Relaxed surfaces of As2SiO5 (Pbcm)

Miller indices refer to the conventional cell with roughly a = 5.5 Å, b = 4.8 Å, c = 19.3 Å. A slab's termination, or an adsorbate's site, needn't be the most stable one. Unless it was free, the lattice is the bulk crystal's, which may come from another functional.

A (001) slab (8 As, 20 O and 4 Si atoms), relaxed in r2SCAN:
32
Lattice="4.8008 0 0 0 5.6103 0 0 0 30.0538" pbc="T T F"
O 0.492 0.559 6.93
O 2.892 5.051 6.93
As 2.179 1.067 7.208
As 4.579 4.543 7.208
O 2.237 0.978 8.971
O 4.637 4.633 8.971
Si 1.892 1.888 10.26
O 0.34 2.339 10.26
O 2.74 3.271 10.26
Si 4.292 3.722 10.26
O 2.236 0.977 11.549
O 4.636 4.633 11.549
As 2.182 1.071 13.313
As 4.582 4.539 13.313
O 0.489 0.563 13.584
O 2.889 5.047 13.584
O 1.911 0.563 16.47
O 4.312 5.047 16.47
As 0.218 1.071 16.741
As 2.619 4.539 16.741
O 0.165 0.977 18.504
O 2.565 4.633 18.504
Si 0.509 1.888 19.794
O 2.061 2.339 19.794
O 4.461 3.271 19.794
Si 2.909 3.722 19.794
O 0.164 0.978 21.083
O 2.564 4.633 21.083
As 0.222 1.067 22.846
As 2.622 4.543 22.846
O 1.909 0.559 23.123
O 4.309 5.051 23.123

A (104) slab (24 As, 60 O and 12 Si atoms), relaxed in r2SCAN with the first 32 atoms held:
96
Lattice="4.8008 0 0 0 29.439 0 0 0 24.0719" pbc="T T F"
O 2.565 11.947 10.571
O 4.636 26.667 10.571
As 4.583 4.242 10.832
As 2.619 18.962 10.832
O 2.889 4.804 10.953
O 4.312 19.524 10.953
Si 1.892 0.245 11.442
Si 0.509 14.965 11.442
O 0.34 0.59 11.735
O 0.489 5.664 11.683
O 2.06 15.309 11.735
O 1.911 20.383 11.683
O 0.165 13.436 11.835
O 2.236 28.155 11.835
As 2.619 10.734 11.854
As 4.583 25.454 11.854
O 4.636 3.173 12.237
As 2.182 5.875 12.218
O 2.565 17.893 12.237
As 0.218 20.594 12.218
O 2.741 1.3 12.337
O 4.461 16.019 12.337
O 4.312 10.945 12.389
O 2.889 25.665 12.389
Si 4.292 1.644 12.63
Si 2.909 16.364 12.63
O 1.911 11.804 13.119
O 0.489 26.524 13.119
As 0.218 12.367 13.24
As 2.182 27.086 13.24
O 2.236 4.662 13.501
O 0.165 19.381 13.501
As 0.923 8.086 6.959
O 0.186 9.707 6.978
As 1.478 22.806 6.959
O 2.214 24.427 6.978
As 2.431 14.678 7.212
As 4.77 29.397 7.212
O 3.079 0.489 7.371
O 4.122 15.208 7.371
O 4.38 7.212 7.755
O 2.821 21.932 7.755
O 0.682 1.429 7.966
O 3.042 11.224 7.987
O 1.718 16.148 7.966
O 4.16 25.944 7.987
Si 4.43 10.468 8.308
Si 2.771 25.188 8.308
O 1.951 8.314 8.405
O 0.449 23.033 8.405
As 2.344 1.588 8.589
As 0.056 16.307 8.589
O 2.304 13.673 8.665
O 0.096 28.393 8.665
O 0.626 11.6 8.841
O 1.774 26.319 8.841
Si 2.143 12.11 9.02
Si 0.258 26.83 9.02
As 3.444 7.736 9.199
As 3.757 22.456 9.199
O 4.163 9.343 9.473
O 3.038 24.063 9.473
O 2.281 0.391 9.883
O 0.12 15.11 9.883
O 4.681 1.499 14.189
O 2.52 16.218 14.189
O 0.637 7.265 14.599
O 1.763 21.985 14.599
As 1.357 8.873 14.873
As 1.044 23.592 14.873
Si 2.658 4.499 15.052
Si 4.543 19.218 15.052
O 4.175 5.009 15.231
O 3.027 19.728 15.231
O 2.497 2.935 15.407
O 4.704 17.655 15.407
As 4.745 0.302 15.483
As 2.457 15.021 15.483
O 2.85 8.295 15.667
O 4.351 23.014 15.667
Si 0.371 6.14 15.764
Si 2.03 20.86 15.764
O 3.082 0.46 16.105
O 1.759 5.385 16.085
O 4.119 15.18 16.105
O 0.641 20.104 16.085
O 0.421 9.396 16.317
O 1.98 24.116 16.317
O 0.679 1.401 16.701
O 1.722 16.12 16.701
As 2.37 1.931 16.86
As 0.03 16.651 16.86
O 4.615 6.901 17.094
As 3.878 8.523 17.113
O 2.587 21.621 17.094
As 3.323 23.242 17.113
